Relaxed structures from a DFT study of V on Al's site at the 1/2⟨110⟩ edge dislocation in Al (Fm-3m)

They can include metastable forms and reference structures, such as a clean host or a free molecule. Learned potentials proposed many of the starting structures, and made any amorphous part.

The defect in the dipole's cell (Al743V), relaxed in PBEsol with the first 502 atoms held:
744
Lattice="44.2214 0 0 0.0733 27.8419 2.4589 0 0 9.8355" pbc="T T T"
Al 5.705 1.381 0.748
Al 17.616 1.38 0.744
Al 8.663 1.494 0.717
Al 11.652 1.538 0.703
Al 14.649 1.497 0.713
Al 35.269 0.74 0.849
Al 29.39 0.795 0.841
Al 38.201 0.826 0.834
Al 26.454 0.918 0.82
Al 41.128 0.952 0.814
Al 23.516 1.069 0.798
Al 44.054 1.094 0.795
Al 2.763 1.239 0.775
Al 20.571 1.227 0.774
Al 29.549 7.71 0.784
Al 26.724 7.805 0.781
Al 23.913 7.932 0.781
Al 43.688 7.966 0.775
Al 2.254 8.104 0.787
Al 21.132 8.079 0.795
Al 18.395 8.247 0.841
Al 4.997 8.258 0.827
Al 32.329 0.727 0.852
Al 7.69 8.405 0.917
Al 15.707 8.394 0.939
Al 10.361 8.413 1.019
Al 13.035 8.398 1.031
Al 7.086 3.719 1.524
Al 16.238 3.718 1.517
Al 10.112 3.793 1.476
Al 13.195 3.79 1.47
Al 33.798 3.027 1.644
Al 27.994 3.139 1.628
Al 30.898 3.052 1.641
Al 36.697 3.073 1.636
Al 39.597 3.172 1.621
Al 25.085 3.265 1.61
Al 42.499 3.298 1.605
Al 1.188 3.435 1.587
Al 22.164 3.411 1.589
Al 4.118 3.578 1.564
Al 19.221 3.568 1.561
Al 25.406 10.202 1.598
Al 22.637 10.352 1.61
Al 3.505 10.539 1.625
Al 19.889 10.521 1.634
Al 22.864 17.443 1.628
Al 20.097 17.596 1.641
Al 6.101 17.719 1.649
Al 17.312 17.719 1.646
Al 8.904 17.8 1.65
Al 11.71 17.828 1.65
Al 14.514 17.8 1.649
Al 6.241 10.697 1.658
Al 17.155 10.689 1.668
Al 8.977 10.79 1.696
Al 11.7 10.8 1.716
Al 14.421 10.78 1.704
Al 11.655 6.036 2.095
Al 8.524 6.027 2.199
Al 14.783 6.018 2.173
Al 5.454 5.922 2.335
Al 17.883 5.912 2.322
Al 32.364 5.342 2.441
Al 29.497 5.393 2.436
Al 35.23 5.352 2.439
Al 38.097 5.42 2.431
Al 26.625 5.492 2.425
Al 40.967 5.527 2.42
Al 23.745 5.62 2.411
Al 43.842 5.652 2.407
Al 2.512 5.784 2.388
Al 20.845 5.761 2.386
Al 24.095 12.63 2.425
Al 21.346 12.799 2.448
Al 24.37 19.717 2.442
Al 1.468 26.739 2.443
Al 22.008 26.727 2.445
Al 4.394 26.88 2.424
Al 19.069 26.879 2.423
Al 7.321 27.003 2.404
Al 16.133 27.007 2.401
Al 4.802 12.976 2.467
Al 18.598 12.964 2.473
Al 7.563 13.094 2.491
Al 10.326 13.146 2.512
Al 13.083 13.143 2.515
Al 15.841 13.085 2.497
Al 21.592 19.866 2.459
Al 4.633 19.992 2.464
Al 18.784 19.995 2.46
Al 7.463 20.091 2.46
Al 10.297 20.148 2.455
Al 13.13 20.15 2.454
Al 15.961 20.096 2.456
Al 27.911 26.417 2.5
Al 24.955 26.569 2.469
Al 42.76 26.595 2.463
Al 22.045 1.147 3.245
Al 1.297 1.166 3.244
Al 4.233 1.311 3.221
Al 19.095 1.305 3.219
Al 7.181 1.444 3.191
Al 16.135 1.446 3.186
Al 10.153 1.526 3.166
Al 13.155 1.528 3.164
Al 28.135 7.753 3.241
Al 25.316 7.866 3.239
Al 0.865 8.034 3.237
Al 22.517 8.003 3.244
Al 33.799 0.723 3.311
Al 30.859 0.752 3.307
Al 36.736 0.776 3.302
Al 27.922 0.852 3.29
Al 39.665 0.886 3.283
Al 24.986 0.992 3.268
Al 42.591 1.023 3.263
Al 3.632 8.179 3.261
Al 19.757 8.16 3.271
Al 6.349 8.34 3.325
Al 17.047 8.333 3.343
Al 22.78 15.08 3.26
Al 20.027 15.244 3.281
Al 6.145 15.385 3.292
Al 17.263 15.379 3.293
Al 8.927 15.467 3.3
Al 11.709 15.494 3.305
Al 14.488 15.464 3.302
Al 26.151 21.96 3.344
Al 23.22 22.108 3.301
Al 3.112 22.243 3.283
Al 20.329 22.245 3.282
Al 5.983 22.359 3.272
Al 8.851 22.444 3.263
Al 14.583 22.448 3.261
Al 17.453 22.364 3.269
Al 11.717 22.477 3.258
Al 9.027 8.428 3.433
Al 11.697 8.394 3.499
Al 14.37 8.41 3.452
Al 11.652 3.796 3.923
Al 2.65 3.506 4.036
Al 20.697 3.488 4.035
Al 17.735 3.647 4
Al 5.596 3.651 4.005
Al 8.59 3.769 3.958
Al 14.726 3.768 3.95
Al 32.348 3.03 4.102
Al 35.247 3.042 4.1
Al 29.447 3.089 4.094
Al 38.147 3.118 4.088
Al 26.541 3.199 4.078
Al 41.047 3.233 4.072
Al 23.627 3.337 4.059
Al 43.952 3.366 4.055
Al 26.798 10.138 4.054
Al 24.019 10.274 4.062
Al 21.261 10.434 4.079
Al 2.13 10.458 4.072
Al 4.874 10.62 4.099
Al 18.521 10.609 4.109
Al 15.787 10.747 4.146
Al 7.609 10.757 4.136
Al 24.239 17.359 4.075
Al 21.483 17.522 4.095
Al 4.702 17.663 4.107
Al 18.706 17.662 4.103
Al 7.502 17.765 4.108
Al 10.307 17.821 4.109
Al 13.113 17.821 4.108
Al 15.914 17.766 4.107
Al 24.828 24.307 4.126
Al 1.567 24.467 4.101
Al 21.895 24.46 4.102
Al 4.472 24.598 4.084
Al 18.979 24.6 4.082
Al 7.372 24.71 4.068
Al 16.072 24.715 4.065
Al 10.271 24.779 4.057
Al 13.17 24.782 4.056
Al 10.341 10.801 4.169
Al 13.059 10.794 4.173
Al 10.096 6.039 4.586
Al 13.213 6.032 4.57
Al 6.968 5.985 4.738
Al 16.353 5.978 4.715
Al 19.376 5.836 4.822
Al 3.973 5.853 4.828
Al 11.724 27.094 4.846
Al 33.797 5.339 4.899
Al 28.062 5.438 4.89
Al 30.931 5.361 4.898
Al 36.663 5.38 4.894
Al 39.532 5.47 4.885
Al 25.187 5.554 4.878
Al 42.403 5.588 4.873
Al 1.063 5.718 4.858
Al 22.299 5.689 4.859
Al 25.473 12.552 4.875
Al 22.72 12.714 4.894
Al 3.424 12.899 4.914
Al 19.973 12.884 4.919
Al 6.181 13.042 4.938
Al 17.221 13.032 4.944
Al 22.986 19.793 4.912
Al 20.191 19.933 4.919
Al 6.047 20.046 4.921
Al 17.374 20.05 4.917
Al 8.88 20.126 4.916
Al 14.546 20.129 4.914
Al 11.713 20.156 4.913
Al 26.432 26.49 4.943
Al 23.481 26.648 4.915
Al 44.226 26.667 4.911
Al 2.931 26.811 4.892
Al 20.538 26.804 4.893
Al 5.857 26.946 4.872
Al 17.601 26.947 4.871
Al 8.787 27.05 4.854
Al 14.664 27.054 4.852
Al 8.945 13.128 4.961
Al 14.462 13.121 4.967
Al 11.705 13.151 4.976
Al 29.393 26.355 4.975
Al 8.663 1.494 5.635
Al 11.652 1.538 5.621
Al 14.649 1.497 5.631
Al 26.454 0.919 5.738
Al 41.128 0.952 5.732
Al 23.516 1.069 5.716
Al 44.054 1.094 5.713
Al 2.763 1.239 5.692
Al 20.571 1.227 5.692
Al 5.705 1.381 5.666
Al 17.616 1.38 5.662
Al 29.549 7.71 5.702
Al 26.724 7.805 5.698
Al 23.913 7.932 5.698
Al 43.688 7.966 5.693
Al 2.254 8.104 5.704
Al 21.132 8.079 5.712
Al 4.997 8.258 5.745
Al 24.154 14.994 5.707
Al 21.405 15.164 5.73
Al 4.758 15.325 5.746
Al 18.647 15.317 5.747
Al 21.772 22.178 5.749
Al 4.548 22.304 5.736
Al 18.89 22.308 5.734
Al 7.418 22.407 5.726
Al 16.018 22.412 5.723
Al 10.284 22.468 5.719
Al 13.15 22.47 5.718
Al 32.329 0.727 5.77
Al 35.269 0.74 5.767
Al 29.39 0.795 5.759
Al 38.201 0.826 5.752
Al 18.395 8.247 5.759
Al 7.69 8.405 5.835
Al 7.536 15.433 5.756
Al 15.876 15.428 5.757
Al 10.318 15.488 5.762
Al 13.099 15.486 5.763
Al 24.678 22.036 5.776
Al 10.361 8.413 5.937
Al 13.035 8.397 5.948
Al 15.707 8.394 5.856
Al 7.086 3.719 6.442
Al 16.238 3.718 6.435
Al 10.112 3.792 6.393
Al 13.195 3.789 6.388
Al 27.994 3.139 6.546
Al 39.597 3.172 6.539
Al 25.085 3.265 6.528
Al 42.499 3.298 6.522
Al 1.188 3.435 6.505
Al 22.164 3.411 6.507
Al 4.118 3.578 6.481
Al 19.221 3.568 6.479
Al 25.406 10.202 6.516
Al 22.637 10.352 6.528
Al 3.505 10.539 6.543
Al 22.864 17.443 6.545
Al 20.435 24.532 6.55
Al 5.922 24.658 6.534
Al 17.525 24.662 6.532
Al 8.822 24.752 6.52
Al 11.72 24.79 6.514
Al 14.621 24.756 6.518
Al 33.798 3.027 6.561
Al 30.898 3.052 6.558
Al 36.697 3.073 6.554
Al 19.889 10.521 6.552
Al 6.241 10.697 6.576
Al 17.155 10.689 6.586
Al 8.977 10.79 6.614
Al 11.7 10.8 6.634
Al 14.421 10.78 6.622
Al 20.097 17.596 6.559
Al 6.101 17.719 6.567
Al 17.312 17.719 6.564
Al 8.904 17.8 6.567
Al 11.71 17.828 6.567
Al 14.514 17.8 6.566
Al 26.307 24.227 6.601
Al 23.359 24.385 6.572
Al 3.02 24.534 6.551
Al 11.655 6.036 7.013
Al 8.525 6.027 7.116
Al 14.782 6.018 7.09
Al 17.883 5.912 7.24
Al 38.097 5.42 7.349
Al 26.625 5.492 7.343
Al 40.967 5.527 7.338
Al 23.745 5.62 7.328
Al 43.842 5.652 7.325
Al 2.512 5.784 7.306
Al 20.845 5.761 7.304
Al 5.454 5.922 7.253
Al 24.095 12.63 7.343
Al 4.394 26.88 7.342
Al 19.069 26.879 7.341
Al 7.321 27.003 7.321
Al 16.133 27.007 7.319
Al 10.255 27.081 7.307
Al 13.195 27.084 7.307
Al 32.364 5.342 7.358
Al 29.497 5.393 7.354
Al 35.23 5.352 7.356
Al 21.346 12.799 7.365
Al 4.802 12.976 7.385
Al 18.598 12.964 7.391
Al 7.563 13.094 7.408
Al 10.326 13.146 7.43
Al 13.083 13.143 7.433
Al 15.841 13.085 7.415
Al 24.37 19.717 7.36
Al 21.592 19.866 7.376
Al 4.633 19.992 7.382
Al 18.784 19.995 7.377
Al 7.463 20.091 7.377
Al 10.297 20.148 7.373
Al 13.13 20.15 7.372
Al 15.961 20.096 7.374
Al 27.911 26.417 7.418
Al 24.955 26.569 7.387
Al 42.76 26.595 7.38
Al 1.468 26.739 7.361
Al 22.008 26.727 7.363
Al 4.233 1.311 8.139
Al 19.095 1.305 8.136
Al 7.181 1.444 8.108
Al 16.135 1.446 8.104
Al 10.153 1.526 8.083
Al 13.154 1.528 8.081
Al 33.799 0.723 8.229
Al 30.859 0.752 8.224
Al 36.736 0.776 8.219
Al 27.922 0.852 8.207
Al 39.665 0.886 8.2
Al 24.986 0.992 8.185
Al 42.591 1.023 8.18
Al 22.045 1.147 8.163
Al 1.297 1.166 8.161
Al 28.135 7.753 8.158
Al 25.316 7.866 8.156
Al 0.865 8.034 8.155
Al 22.518 8.003 8.161
Al 3.632 8.179 8.178
Al 19.757 8.159 8.188
Al 6.349 8.34 8.242
Al 22.78 15.08 8.178
Al 20.027 15.244 8.198
Al 6.145 15.385 8.21
Al 17.263 15.379 8.211
Al 8.927 15.467 8.218
Al 11.709 15.494 8.223
Al 14.488 15.464 8.22
Al 23.22 22.108 8.219
Al 3.112 22.243 8.201
Al 20.329 22.245 8.2
Al 5.983 22.359 8.19
Al 8.851 22.444 8.18
Al 14.583 22.448 8.178
Al 17.453 22.364 8.187
Al 11.717 22.477 8.176
Al 17.047 8.334 8.26
Al 26.151 21.96 8.262
Al 9.026 8.428 8.35
Al 11.697 8.394 8.416
Al 14.37 8.41 8.369
Al 11.652 3.796 8.841
Al 17.735 3.647 8.917
Al 5.597 3.651 8.922
Al 8.59 3.769 8.875
Al 14.726 3.768 8.867
Al 32.348 3.03 9.02
Al 35.247 3.042 9.017
Al 29.447 3.089 9.011
Al 38.147 3.118 9.005
Al 26.541 3.199 8.996
Al 41.047 3.233 8.989
Al 23.627 3.337 8.976
Al 43.952 3.366 8.972
Al 2.649 3.506 8.953
Al 20.697 3.488 8.953
Al 26.798 10.138 8.971
Al 24.019 10.274 8.979
Al 21.261 10.434 8.996
Al 2.13 10.458 8.99
Al 4.874 10.62 9.017
Al 18.522 10.609 9.026
Al 24.239 17.359 8.993
Al 21.483 17.522 9.012
Al 4.702 17.663 9.024
Al 18.706 17.662 9.021
Al 7.502 17.765 9.025
Al 10.307 17.821 9.026
Al 13.113 17.821 9.025
Al 15.914 17.766 9.024
Al 24.828 24.307 9.044
Al 1.567 24.467 9.018
Al 21.895 24.46 9.019
Al 4.472 24.598 9.001
Al 18.979 24.6 8.999
Al 7.372 24.71 8.985
Al 16.072 24.715 8.983
Al 10.271 24.779 8.975
Al 13.17 24.782 8.974
Al 15.787 10.747 9.063
Al 7.609 10.757 9.053
Al 10.341 10.801 9.086
Al 13.059 10.794 9.09
Al 10.095 6.039 9.503
Al 13.213 6.032 9.488
Al 16.352 5.978 9.631
Al 19.376 5.836 9.739
Al 3.973 5.853 9.745
Al 6.968 5.985 9.654
Al 33.797 5.339 9.816
Al 28.062 5.438 9.807
Al 30.931 5.361 9.815
Al 36.663 5.38 9.811
Al 39.532 5.47 9.802
Al 25.187 5.554 9.795
Al 42.403 5.588 9.79
Al 1.063 5.718 9.775
Al 22.299 5.689 9.777
Al 25.473 12.552 9.792
Al 22.72 12.714 9.812
Al 3.424 12.899 9.832
Al 19.973 12.884 9.837
Al 22.986 19.793 9.829
Al 20.191 19.933 9.836
Al 6.047 20.046 9.838
Al 17.374 20.05 9.834
Al 8.88 20.126 9.833
Al 14.546 20.129 9.831
Al 11.713 20.156 9.83
Al 23.481 26.648 9.833
Al 44.226 26.667 9.828
Al 2.931 26.811 9.81
Al 20.538 26.804 9.81
Al 5.857 26.946 9.79
Al 17.601 26.948 9.788
Al 8.787 27.05 9.771
Al 11.724 27.094 9.764
Al 14.664 27.054 9.77
Al 6.181 13.042 9.855
Al 17.221 13.032 9.861
Al 8.945 13.128 9.878
Al 14.462 13.122 9.884
Al 11.705 13.151 9.893
Al 29.393 26.355 9.893
Al 26.432 26.49 9.86
Al 24.154 14.994 10.624
Al 21.405 15.164 10.648
Al 7.418 22.407 10.643
Al 16.018 22.412 10.64
Al 10.284 22.468 10.636
Al 13.15 22.47 10.635
Al 4.758 15.325 10.664
Al 18.647 15.317 10.664
Al 7.536 15.433 10.673
Al 15.876 15.428 10.674
Al 10.318 15.488 10.68
Al 13.099 15.486 10.681
Al 24.677 22.036 10.693
Al 21.772 22.178 10.667
Al 4.548 22.304 10.654
Al 18.89 22.308 10.651
Al 17.525 24.662 11.449
Al 8.822 24.751 11.437
Al 11.72 24.79 11.431
Al 14.621 24.756 11.435
Al 26.307 24.227 11.519
Al 23.359 24.385 11.489
Al 3.02 24.534 11.468
Al 20.435 24.532 11.468
Al 5.922 24.658 11.452
Al 10.255 27.081 12.225
Al 13.195 27.084 12.224
Al 32.384 7.666 0.788
Al 35.218 7.675 0.789
Al 38.045 7.739 0.785
Al 40.872 7.844 0.778
Al 31.086 17.027 1.538
Al 33.823 16.997 1.54
Al 30.994 10.006 1.593
Al 33.804 9.994 1.596
Al 28.194 10.082 1.593
Al 36.603 10.057 1.595
Al 39.399 10.123 1.597
Al 42.196 10.238 1.598
Al 0.749 10.383 1.606
V 36.492 17.05 1.568
Al 28.343 17.105 1.57
Al 39.185 17.146 1.591
Al 25.609 17.27 1.603
Al 41.963 17.305 1.625
Al 0.516 17.456 1.64
Al 3.302 17.599 1.646
Al 32.452 19.419 2.205
Al 35.113 19.303 2.261
Al 29.781 19.408 2.277
Al 37.759 19.368 2.349
Al 32.397 12.316 2.404
Al 29.624 12.372 2.404
Al 35.188 12.371 2.405
Al 37.966 12.441 2.415
Al 26.854 12.481 2.41
Al 40.751 12.508 2.426
Al 43.51 12.66 2.434
Al 2.045 12.821 2.447
Al 27.095 19.545 2.387
Al 40.461 19.584 2.418
Al 43.232 19.727 2.456
Al 1.812 19.865 2.466
Al 30.89 26.303 2.529
Al 33.898 26.269 2.531
Al 36.867 26.328 2.514
Al 39.819 26.451 2.484
Al 30.966 7.678 3.245
Al 33.799 7.659 3.248
Al 36.632 7.7 3.243
Al 39.463 7.783 3.24
Al 42.283 7.902 3.233
Al 33.766 14.641 3.205
Al 31.024 14.673 3.203
Al 28.276 14.766 3.215
Al 36.549 14.77 3.17
Al 39.337 14.783 3.244
Al 25.525 14.91 3.236
Al 42.079 14.935 3.262
Al 0.606 15.103 3.271
Al 3.371 15.256 3.282
Al 41.557 21.976 3.316
Al 0.237 22.11 3.295
Al 38.596 21.823 3.371
Al 35.528 21.718 3.521
Al 29.211 21.821 3.467
Al 32.364 21.78 3.596
Al 35.157 17.019 3.946
Al 35.203 10 4.049
Al 38.004 10.066 4.049
Al 32.437 16.993 3.993
Al 29.711 17.055 4.009
Al 37.852 17.081 3.98
Al 26.975 17.184 4.046
Al 29.591 10.036 4.054
Al 32.397 9.989 4.055
Al 40.803 10.172 4.058
Al 43.588 10.306 4.062
Al 40.59 17.207 4.066
Al 43.351 17.381 4.09
Al 1.908 17.529 4.103
Al 39.933 24.18 4.138
Al 42.877 24.326 4.116
Al 30.822 24.036 4.214
Al 33.931 23.998 4.223
Al 36.958 24.044 4.183
Al 27.798 24.147 4.163
Al 31.118 19.402 4.685
Al 33.786 19.397 4.674
Al 36.447 19.383 4.831
Al 28.444 19.461 4.795
Al 31.006 12.335 4.866
Al 33.791 12.313 4.864
Al 28.234 12.419 4.867
Al 36.577 12.359 4.856
Al 39.363 12.445 4.879
Al 42.134 12.58 4.892
Al 0.671 12.739 4.899
Al 39.11 19.486 4.86
Al 25.739 19.633 4.88
Al 41.841 19.648 4.896
Al 0.408 19.797 4.921
Al 3.22 19.93 4.924
Al 41.292 26.523 4.93
Al 32.393 26.271 4.989
Al 35.387 26.293 4.986
Al 38.345 26.387 4.955
Al 35.169 14.675 5.62
Al 37.936 14.743 5.641
Al 32.383 7.662 5.706
Al 35.217 7.675 5.705
Al 38.048 7.739 5.701
Al 40.874 7.84 5.695
Al 29.655 14.716 5.668
Al 32.407 14.657 5.662
Al 26.899 14.831 5.683
Al 40.699 14.861 5.715
Al 43.448 15.022 5.726
Al 1.989 15.179 5.735
Al 1.678 22.178 5.746
Al 40.093 21.911 5.784
Al 43.015 22.044 5.758
Al 37.066 21.796 5.934
Al 27.661 21.884 5.851
Al 30.803 21.785 6.011
Al 33.945 21.756 6.049
Al 33.793 17.003 6.449
Al 30.994 10.006 6.515
Al 33.801 9.987 6.516
Al 36.604 10.031 6.51
Al 28.194 10.083 6.514
Al 39.403 10.113 6.516
Al 42.196 10.238 6.519
Al 0.75 10.383 6.526
Al 31.075 17.028 6.458
Al 36.513 17.024 6.481
Al 28.34 17.107 6.488
Al 39.237 17.145 6.522
Al 25.608 17.272 6.521
Al 41.977 17.303 6.542
Al 0.521 17.454 6.557
Al 3.303 17.598 6.564
Al 29.306 24.076 6.648
Al 38.457 24.12 6.614
Al 41.415 24.26 6.581
Al 0.116 24.397 6.564
Al 32.376 24.011 6.686
Al 35.449 24.016 6.673
Al 32.44 19.422 7.112
Al 29.775 19.411 7.198
Al 35.109 19.354 7.219
Al 32.406 12.325 7.322
Al 35.187 12.331 7.315
Al 29.626 12.378 7.324
Al 37.967 12.396 7.322
Al 26.854 12.481 7.328
Al 40.741 12.518 7.344
Al 37.785 19.426 7.329
Al 27.095 19.546 7.306
Al 40.492 19.593 7.338
Al 43.508 12.666 7.353
Al 2.046 12.821 7.364
Al 43.243 19.731 7.372
Al 1.816 19.865 7.384
Al 30.888 26.302 7.443
Al 36.869 26.331 7.43
Al 39.822 26.455 7.4
Al 33.89 26.272 7.45
Al 31.052 14.692 8.124
Al 33.812 14.668 8.121
Al 36.552 14.685 8.084
Al 28.284 14.767 8.134
Al 30.966 7.68 8.163
Al 33.801 7.664 8.166
Al 36.632 7.699 8.163
Al 39.461 7.788 8.159
Al 42.282 7.902 8.153
Al 39.293 14.803 8.16
Al 25.527 14.909 8.153
Al 42.054 14.953 8.182
Al 0.6 15.102 8.191
Al 3.369 15.255 8.201
Al 41.572 21.99 8.225
Al 0.244 22.115 8.21
Al 38.625 21.868 8.287
Al 29.212 21.822 8.388
Al 32.371 21.776 8.523
Al 35.511 21.755 8.465
Al 32.443 17.033 8.911
Al 29.713 17.056 8.933
Al 29.595 10.04 8.971
Al 32.4 9.996 8.974
Al 35.206 10.008 8.974
Al 38 10.075 8.975
Al 40.797 10.18 8.977
Al 43.584 10.31 8.979
Al 35.164 16.995 8.979
Al 37.858 17.07 9.017
Al 26.975 17.181 8.963
Al 40.593 17.245 8.994
Al 43.352 17.38 9.013
Al 1.909 17.528 9.02
Al 42.882 24.331 9.032
Al 30.828 24.034 9.131
Al 33.924 24.005 9.146
Al 27.797 24.148 9.079
Al 36.963 24.05 9.1
Al 39.946 24.196 9.057
Al 31.093 19.418 9.605
Al 33.751 19.43 9.575
Al 36.448 19.308 9.736
Al 28.432 19.461 9.717
Al 31.018 12.345 9.778
Al 33.8 12.328 9.783
Al 28.24 12.424 9.782
Al 36.576 12.405 9.788
Al 39.349 12.464 9.8
Al 42.122 12.591 9.803
Al 0.666 12.743 9.816
Al 39.141 19.544 9.772
Al 25.736 19.632 9.797
Al 41.864 19.671 9.819
Al 0.413 19.797 9.841
Al 3.223 19.929 9.842
Al 32.387 26.276 9.909
Al 35.386 26.29 9.905
Al 38.346 26.387 9.875
Al 41.296 26.526 9.851
Al 29.663 14.72 10.582
Al 32.43 14.668 10.578
Al 35.195 14.737 10.597
Al 26.902 14.831 10.601
Al 37.907 14.809 10.618
Al 40.676 14.871 10.632
Al 43.441 15.026 10.642
Al 1.986 15.179 10.654
Al 40.115 21.932 10.714
Al 43.019 22.051 10.677
Al 1.677 22.177 10.666
Al 37.104 21.75 10.801
Al 27.657 21.887 10.769
Al 30.792 21.793 10.934
Al 33.952 21.748 10.982
Al 38.451 24.103 11.537
Al 41.416 24.261 11.507
Al 0.115 24.397 11.485
Al 32.376 24.012 11.604
Al 35.466 23.992 11.581
Al 29.303 24.081 11.563
